Computed properties of MgIn2SnS4 (I-42m)

MgIn2SnS4 was derived from MgTl2SnS4 (I-42m; itself a constructed crystal) by replacing Tl by In.

How was it computed?
We optimised the atoms and lattice with plane-wave HSE06 in our DFT code, keeping the symmetry. For comparison we relaxed it with r2SCAN (our DFT code) and the machine-learned potential PET-OMAD-S.

Computing times, on virtual CPUs of a shared AMD EPYC server
Method | k-points | One run
HSE06 (our DFT code) | 5×5×5 | 79 s on 2 CPUs
HSE06 (VASP) | 3×3×3 | not given
r2SCAN (our DFT code) | 5×5×5 | 35 s on 1 CPU
r2SCAN+rVV10 (VASP) | 5×5×5 | not given
DD-RSH-CAM (our DFT code) | 3×3×3 | 66 s on 1 CPU
PET-OMAD-S | n/a | under 1 s on 1 CPU
One run is the wall time to compute the 8-atom cell from scratch, at fixed geometry with those k-points, plus any analysis of its bands, orbitals and charges, which differs between methods. One run of DD-RSH-CAM (our DFT code) leaves out the run for its permittivity. Semilocal runs correct the energies, forces and stresses of HSE06 (VASP) for a coarse k-mesh, and a single run's time leaves them out.

A machine-learned potential finds that this structure, once disturbed, distorts and gains at least 19 meV per atom. The formation energy's elemental references include the S8 molecule.

What does the calculation predict?
Method | Band gap (eV) | Formation energy (eV/atom) | Volume per atom (Å³) | Harmonic-mean electron mass (m_e)
HSE06 | 0.71 | −0.622 | 25.35 | n/a
r2SCAN | 0.40 | −0.694 | 25.13 | 0.288
PET-OMAD-S | n/a | −0.576 | 23.61 | n/a

In HSE06 the gap is direct. PBEsol in our DFT code disagrees on the band gap, giving 0.00 eV. AK13 in the program VASP disagrees on the band gap, giving 0.99 eV.

What is known of its stability?
At 0 K, PBEsol in our DFT code finds it unstable, with imaginary vibration at the zone centre (down to 43i cm⁻¹).

Where are the atoms?
The crystal is tetragonal (I-42m). Its primitive cell in JSON:
{"lattice_angstrom": [[-3.9555, 3.9555, 3.2403], [3.9555, -3.9555, 3.2403], [3.9555, 3.9555, -3.2403]], "species": ["Mg", "S", "S", "S", "S", "Sn", "In", "In"], "fractional": [[0.0, 0.0, 0.0], [0.4227, 0.0957, 0.0], [0.9043, 0.9043, 0.3271], [0.0957, 0.4227, 0.0], [0.5773, 0.5773, 0.6729], [0.5, 0.5, 0.0], [0.0, 0.5, 0.5], [0.5, 0.0, 0.5]]}